Relaxed structures: Rb2K2RhO4

In Rb2K2RhO4, one Rh atom in 4 was replaced by Cr, Fe or Pt. All runs used one cell of 36 atoms, in which the atoms and the lattice relaxed.

Rb2K2RhO4 (C2/m), spin-polarized, relaxed in r2SCAN:
{"group": "C2/m", "cell": {"a": 9.073, "b": 6.381, "c": 6.382, "beta": 103.19}, "sites": [["K", "4i", 0.1272, 0.5, 0.876], ["O", "8j", 0.101, 0.2114, 0.1926], ["Rb", "4i", 0.1897, 0, 0.5878], ["Rh", "2a", 0, 0, 0]]}

Rb2K2RhO4 (C2/m), spin-polarized, relaxed in PBEsol:
{"group": "C2/m", "cell": {"a": 9.074, "b": 6.338, "c": 6.352, "beta": 104.0}, "sites": [["K", "4i", 0.1265, 0.5, 0.8768], ["O", "8j", 0.1031, 0.2123, 0.1932], ["Rb", "4i", 0.1893, 0, 0.5867], ["Rh", "2a", 0, 0, 0]]}

Rb2K2RhO4 (C2/m), spin-polarized, relaxed in HSE06:
{"group": "C2/m", "cell": {"a": 9.189, "b": 6.403, "c": 6.439, "beta": 104.6}, "sites": [["K", "4i", 0.1255, 0.5, 0.8776], ["O", "8j", 0.1019, 0.209, 0.1906], ["Rb", "4i", 0.1911, 0, 0.5851], ["Rh", "2a", 0, 0, 0]]}

Rb2K2RhO4 (C2/m), spin-polarized, relaxed in r2SCAN0:
{"group": "C2/m", "cell": {"a": 9.047, "b": 6.35, "c": 6.351, "beta": 103.51}, "sites": [["K", "4i", 0.1261, 0.5, 0.8756], ["O", "8j", 0.1008, 0.2098, 0.1912], ["Rb", "4i", 0.1904, 0, 0.5872], ["Rh", "2a", 0, 0, 0]]}

Cr substituting for Rh in Rb2K2RhO4 (C2/m), 1 in 4, spin-polarized, relaxed in r2SCAN:
36
Lattice="1.7356 6.3594 -6.2889 1.7356 -6.3594 -6.2889 -9.3061 0 0.2412" pbc="T T T"
K -2.574 -0.054 -11.971
O 2.545 0.873 -11.565
Rb 0.557 0.097 -9.746
Rb -0.423 -3.295 -8.829
Rb -0.559 3.31 -8.779
Rb -5.323 0.002 -8.701
O -2.991 -4.443 -7.545
O 1.079 -1.397 -7.499
O 1.04 1.431 -7.46
O -3.327 4.476 -7.475
O -3.62 -1.784 -7.368
O -3.664 1.78 -7.346
O 0.832 5.216 -7.322
K -1.563 0.023 -6.983
K -6.102 -2.908 -6.914
K -6.168 3.061 -6.856
Rh 1.736 0.021 -6.297
Cr 1.736 6.239 -6.297
Rh -2.917 -3.117 -6.176
Rh -2.917 3.12 -6.176
K 0.334 3.061 -5.496
K 0.268 -2.908 -5.438
K -4.271 0.023 -5.368
O -2.213 -1.784 -4.984
O -2.17 1.78 -5.006
O -6.665 5.216 -5.03
O -6.912 -1.397 -4.852
O -6.873 1.431 -4.891
O -2.507 4.476 -4.877
O -2.843 -4.443 -4.806
Rb -0.511 0.002 -3.65
Rb -5.275 3.31 -3.573
Rb -5.411 -3.295 -3.523
Rb -6.391 0.097 -2.606
O -8.379 0.873 -0.787
K -3.26 -0.054 -0.381

Cr substituting for Rh in Rb2K2RhO4 (C2/m), 1 in 4, spin-polarized, relaxed in PBEsol:
36
Lattice="1.7572 6.3177 -6.2533 1.7572 -6.3177 -6.2533 -9.3073 0 0.2716" pbc="T T T"
K -2.51 -0.05 -11.848
O 2.598 0.871 -11.5
Rb 0.651 0.086 -9.701
Rb -0.428 -3.229 -8.8
Rb -0.503 3.264 -8.739
Rb -5.225 0.006 -8.621
O -3.058 -4.437 -7.482
O 1.092 -1.383 -7.447
O 1.065 1.407 -7.416
O -3.376 4.466 -7.401
O -3.596 -1.765 -7.32
O -3.644 1.764 -7.301
O 0.841 5.187 -7.273
K -1.572 0.026 -6.939
K -6.062 -2.88 -6.841
K -6.111 3.016 -6.779
Rh 1.758 0.015 -6.261
Cr 1.758 6.198 -6.261
Rh -2.896 -3.106 -6.125
Rh -2.896 3.109 -6.125
K 0.32 3.016 -5.471
K 0.271 -2.88 -5.409
K -4.219 0.026 -5.311
O -6.633 5.187 -4.978
O -2.196 -1.765 -4.93
O -2.148 1.764 -4.95
O -2.734 -4.437 -4.768
O -6.884 -1.383 -4.804
O -6.857 1.407 -4.834
O -2.415 4.466 -4.85
Rb -0.567 0.006 -3.629
Rb -5.363 -3.229 -3.45
Rb -5.288 3.264 -3.511
Rb -6.442 0.086 -2.549
O -8.389 0.871 -0.75
K -3.282 -0.05 -0.402

Cr substituting for Rh in Rb2K2RhO4 (C2/m), 1 in 4, spin-polarized, relaxed in HSE06:
36
Lattice="1.8225 6.381 -6.3303 1.8225 -6.381 -6.3303 -9.4245 0 0.3387" pbc="T T T"
K -2.483 -0.05 -11.996
O 2.721 0.858 -11.646
Rb 0.693 0.096 -9.768
Rb -0.336 -3.282 -8.868
Rb -0.441 3.313 -8.835
Rb -5.267 0 -8.688
O -2.918 -4.44 -7.533
O 1.142 -1.411 -7.529
O 1.123 1.43 -7.5
O -3.256 4.476 -7.461
O -3.598 -1.807 -7.347
O -3.645 1.823 -7.312
O 0.898 5.266 -7.345
K -1.507 0.013 -6.988
K -6.141 -2.904 -6.866
K -6.209 3.025 -6.8
Rh 1.823 0.012 -6.338
Cr 1.823 6.268 -6.338
Rh -2.889 -3.13 -6.169
Rh -2.889 3.142 -6.169
K 0.363 -2.904 -5.472
K 0.431 3.025 -5.537
K -4.271 0.013 -5.349
O -2.18 -1.807 -4.99
O -2.133 1.823 -5.025
O -6.676 5.266 -4.992
O -2.522 4.476 -4.876
O -2.86 -4.44 -4.804
O -6.92 -1.411 -4.809
O -6.901 1.43 -4.837
Rb -0.511 0 -3.649
Rb -5.442 -3.282 -3.469
Rb -5.337 3.313 -3.502
Rb -6.471 0.096 -2.569
O -8.499 0.858 -0.691
K -3.295 -0.05 -0.341

Cr substituting for Rh in Rb2K2RhO4 (C2/m), 1 in 4, spin-polarized, relaxed in r2SCAN0:
36
Lattice="1.7427 6.3291 -6.263 1.7427 -6.3291 -6.263 -9.2781 0 0.2586" pbc="T T T"
K -2.542 -0.039 -11.931
O 2.557 0.848 -11.522
Rb 0.558 0.089 -9.683
Rb -0.403 -3.281 -8.777
Rb -0.519 3.295 -8.748
Rb -5.312 0.003 -8.645
O -2.949 -4.405 -7.495
O 1.077 -1.403 -7.464
O 1.057 1.429 -7.435
O -3.246 4.434 -7.434
O -3.597 -1.781 -7.315
O -3.647 1.798 -7.281
O 0.833 5.213 -7.282
K -6.089 -2.895 -6.873
K -1.53 0.012 -6.949
K -6.167 3.035 -6.807
Rh 1.743 0.017 -6.271
Cr 1.743 6.212 -6.271
Rh -2.896 -3.096 -6.141
Rh -2.896 3.107 -6.141
K 0.376 3.035 -5.475
K 0.297 -2.895 -5.41
K -4.261 0.012 -5.334
O -2.194 -1.781 -4.968
O -2.144 1.798 -5.001
O -6.625 5.213 -5.001
O -2.843 -4.405 -4.788
O -6.868 -1.403 -4.818
O -6.848 1.429 -4.847
O -2.545 4.434 -4.848
Rb -0.48 0.003 -3.638
Rb -5.388 -3.281 -3.506
Rb -5.272 3.295 -3.535
Rb -6.349 0.089 -2.6
O -8.349 0.848 -0.761
K -3.249 -0.039 -0.351

Fe substituting for Rh in Rb2K2RhO4 (C2/m), 1 in 4, spin-polarized, relaxed in r2SCAN:
36
Lattice="1.702 6.3678 -6.2614 1.702 -6.3678 -6.2614 -9.2499 0 0.2053" pbc="T T T"
K -2.629 -0.083 -11.85
O 2.837 1.069 -11.244
Rb 0.643 0.134 -9.777
Rb -5.242 -0.034 -8.76
Rb -0.377 -3.356 -8.745
Rb -0.643 3.308 -8.715
O -3.058 -4.492 -7.513
O 1.006 -1.324 -7.418
O 0.924 1.395 -7.351
O -3.409 4.471 -7.429
O -3.611 -1.823 -7.339
O -3.651 1.793 -7.317
O 0.797 5.129 -7.282
K -1.602 0.002 -6.953
K -6.119 -2.943 -6.93
K -6.237 3.207 -6.899
Rh 1.692 0.045 -6.252
Fe 1.692 6.305 -6.252
Rh -2.933 -3.163 -6.15
Rh -2.933 3.125 -6.15
K 0.252 -2.943 -5.37
K 0.371 3.207 -5.401
K -4.265 0.002 -5.347
O -2.256 -1.823 -4.96
O -2.215 1.793 -4.983
O -6.664 5.129 -5.017
O -6.872 -1.324 -4.882
O -6.791 1.395 -4.948
O -2.458 4.471 -4.871
O -2.809 -4.492 -4.787
Rb -5.49 -3.356 -3.554
Rb -5.224 3.308 -3.584
Rb -0.625 -0.034 -3.54
Rb -6.51 0.134 -2.523
O -8.704 1.069 -1.056
K -3.237 -0.083 -0.449

Fe substituting for Rh in Rb2K2RhO4 (C2/m), 1 in 4, spin-polarized, relaxed in PBEsol:
36
Lattice="1.7185 6.3253 -6.2138 1.7185 -6.3253 -6.2138 -9.2332 0 0.2325" pbc="T T T"
K -2.577 -0.089 -11.714
O 2.909 1.076 -11.141
Rb 0.718 0.136 -9.703
Rb -0.357 -3.305 -8.686
Rb -5.175 -0.032 -8.68
Rb -0.606 3.274 -8.644
O -3.076 -4.481 -7.44
O 1.015 -1.32 -7.361
O -3.413 4.451 -7.351
O -3.583 -1.815 -7.274
O 0.934 1.39 -7.295
O -3.612 1.777 -7.257
O 0.811 5.09 -7.226
K -6.09 -2.926 -6.85
K -1.577 -0.001 -6.88
K -6.208 3.186 -6.815
Rh 1.708 0.043 -6.205
Fe 1.708 6.268 -6.205
Rh -2.909 -3.153 -6.089
Rh -2.909 3.108 -6.089
K 0.391 3.186 -5.362
K 0.273 -2.926 -5.327
K -4.24 -0.001 -5.297
O -6.628 5.09 -4.951
O -2.234 -1.815 -4.903
O -6.751 1.39 -4.882
O -2.205 1.777 -4.92
O -6.832 -1.32 -4.816
O -2.404 4.451 -4.826
O -2.741 -4.481 -4.737
Rb -5.461 -3.305 -3.491
Rb -0.642 -0.032 -3.497
Rb -5.211 3.274 -3.533
Rb -6.535 0.136 -2.475
O -8.726 1.076 -1.036
K -3.24 -0.089 -0.463

Fe substituting for Rh in Rb2K2RhO4 (C2/m), 1 in 4, spin-polarized, relaxed in HSE06:
36
Lattice="1.7936 6.389 -6.3067 1.7936 -6.389 -6.3067 -9.371 0 0.3091" pbc="T T T"
K -2.527 -0.103 -11.857
O 2.958 1.038 -11.357
Rb 0.751 0.153 -9.824
Rb -0.288 -3.326 -8.822
Rb -5.194 -0.028 -8.768
Rb -0.527 3.315 -8.772
O -2.96 -4.485 -7.506
O 1.101 -1.317 -7.453
O 1.015 1.379 -7.382
O -3.389 4.479 -7.402
O -3.593 -1.848 -7.32
O -3.622 1.818 -7.294
O 0.885 5.151 -7.33
K -6.139 -2.956 -6.873
K -1.564 0.001 -6.947
K -6.257 3.211 -6.834
Rh 1.783 0.04 -6.298
Fe 1.783 6.314 -6.298
Rh -2.903 -3.175 -6.143
Rh -2.903 3.141 -6.143
K 0.452 3.211 -5.452
K 0.334 -2.956 -5.413
K -4.242 0.001 -5.339
O -2.212 -1.848 -4.967
O -2.183 1.818 -4.992
O -6.69 5.151 -4.956
O -6.82 1.379 -4.904
O -2.416 4.479 -4.884
O -2.845 -4.485 -4.78
O -6.907 -1.317 -4.833
Rb -5.517 -3.326 -3.464
Rb -0.611 -0.028 -3.518
Rb -5.278 3.315 -3.514
Rb -6.556 0.153 -2.462
O -8.763 1.038 -0.93
K -3.278 -0.103 -0.43

Fe substituting for Rh in Rb2K2RhO4 (C2/m), 1 in 4, spin-polarized, relaxed in r2SCAN0:
36
Lattice="1.7197 6.3393 -6.24 1.7197 -6.3393 -6.24 -9.2225 0 0.2382" pbc="T T T"
K -2.581 -0.087 -11.801
O 2.817 1.035 -11.228
Rb 0.637 0.142 -9.728
Rb -0.341 -3.333 -8.719
Rb -5.206 -0.031 -8.707
Rb -0.606 3.297 -8.683
O -2.967 -4.45 -7.467
O 1.032 -1.307 -7.382
O -3.356 4.442 -7.38
O -3.581 -1.822 -7.286
O 0.947 1.377 -7.312
O -3.624 1.798 -7.256
O 0.826 5.103 -7.263
K -6.083 -2.928 -6.875
K -1.584 0.002 -6.916
K -6.203 3.19 -6.842
Rh 1.709 0.045 -6.231
Fe 1.709 6.263 -6.231
Rh -2.902 -3.143 -6.112
Rh -2.902 3.113 -6.112
K 0.4 3.19 -5.382
K 0.279 -2.928 -5.348
K -4.22 0.002 -5.308
O -2.18 1.798 -4.968
O -6.63 5.103 -4.961
O -2.223 -1.822 -4.938
O -6.751 1.377 -4.912
O -2.837 -4.45 -4.757
O -6.836 -1.307 -4.842
O -2.448 4.442 -4.844
Rb -5.463 -3.333 -3.505
Rb -0.598 -0.031 -3.517
Rb -5.198 3.297 -3.541
Rb -6.441 0.142 -2.495
O -8.621 1.035 -0.996
K -3.222 -0.087 -0.423

Pt substituting for Rh in Rb2K2RhO4 (C2/m), 1 in 4, spin-polarized, relaxed in r2SCAN:
{"group": "C2/m", "cell": {"a": 12.776, "b": 12.778, "c": 9.062, "beta": 103.2}, "sites": [["K", "4i", 0.0613, 0, 0.3718], ["K", "4i", 0.0622, 0.5, 0.373], ["K", "8j", 0.0619, 0.2509, 0.8721], ["O", "8j", 0.0963, 0.3555, 0.6011], ["O", "8j", 0.0963, 0.1443, 0.6009], ["O", "8j", 0.0963, 0.3945, 0.101], ["O", "8j", 0.0972, 0.1078, 0.1006], ["Pt", "2a", 0, 0, 0], ["Rb", "4i", 0.2058, 0, 0.8112], ["Rb", "4i", 0.206, 0.5, 0.8093], ["Rb", "8j", 0.2062, 0.2504, 0.3098], ["Rh", "2b", 0, 0.5, 0], ["Rh", "4h", 0, 0.2499, 0.5]]}

Pt substituting for Rh in Rb2K2RhO4 (C2/m), 1 in 4, spin-polarized, relaxed in PBEsol (doubtful):
{"group": "C2/m", "cell": {"a": 12.705, "b": 12.686, "c": 9.068, "beta": 103.94}, "sites": [["K", "4i", 0.0614, 0, 0.3731], ["K", "4i", 0.0619, 0.5, 0.3736], ["K", "8j", 0.0616, 0.2507, 0.8729], ["O", "8j", 0.0963, 0.1437, 0.6035], ["O", "8j", 0.0965, 0.394, 0.1033], ["O", "8j", 0.0965, 0.356, 0.603], ["O", "8j", 0.0981, 0.1081, 0.1029], ["Pt", "2a", 0, 0, 0], ["Rb", "4i", 0.2063, 0.5, 0.8099], ["Rb", "4i", 0.2066, 0, 0.812], ["Rb", "8j", 0.2069, 0.2504, 0.3103], ["Rh", "2b", 0, 0.5, 0], ["Rh", "4h", 0, 0.2498, 0.5]]}

Pt substituting for Rh in Rb2K2RhO4 (C2/m), 1 in 4, spin-polarized, relaxed in HSE06:
{"group": "C2/m", "cell": {"a": 12.895, "b": 12.824, "c": 9.189, "beta": 104.7}, "sites": [["K", "4i", 0.0606, 0, 0.3735], ["K", "4i", 0.0613, 0.5, 0.3749], ["K", "8j", 0.0612, 0.2509, 0.8741], ["O", "8j", 0.0952, 0.3545, 0.6023], ["O", "8j", 0.0952, 0.3957, 0.1023], ["O", "8j", 0.0952, 0.1456, 0.6021], ["O", "8j", 0.0961, 0.1066, 0.1029], ["Pt", "2a", 0, 0, 0], ["Rb", "4i", 0.2076, 0.5, 0.8079], ["Rb", "4i", 0.2079, 0, 0.8087], ["Rb", "8j", 0.2078, 0.2502, 0.3089], ["Rh", "2b", 0, 0.5, 0], ["Rh", "4h", 0, 0.25, 0.5]]}

Pt substituting for Rh in Rb2K2RhO4 (C2/m), 1 in 4, spin-polarized, relaxed in r2SCAN0:
{"group": "C2/m", "cell": {"a": 12.71, "b": 12.72, "c": 9.041, "beta": 103.53}, "sites": [["K", "4i", 0.0615, 0, 0.3724], ["K", "4i", 0.0623, 0.5, 0.3741], ["K", "8j", 0.0623, 0.2509, 0.8733], ["O", "8j", 0.0955, 0.3548, 0.6011], ["O", "8j", 0.0956, 0.3953, 0.1009], ["O", "8j", 0.0957, 0.1453, 0.6006], ["O", "8j", 0.0961, 0.1069, 0.1026], ["Pt", "2a", 0, 0, 0], ["Rb", "4i", 0.2065, 0.5, 0.8087], ["Rb", "4i", 0.2066, 0, 0.8089], ["Rb", "8j", 0.2065, 0.2503, 0.3097], ["Rh", "2b", 0, 0.5, 0], ["Rh", "4h", 0, 0.25, 0.5]]}
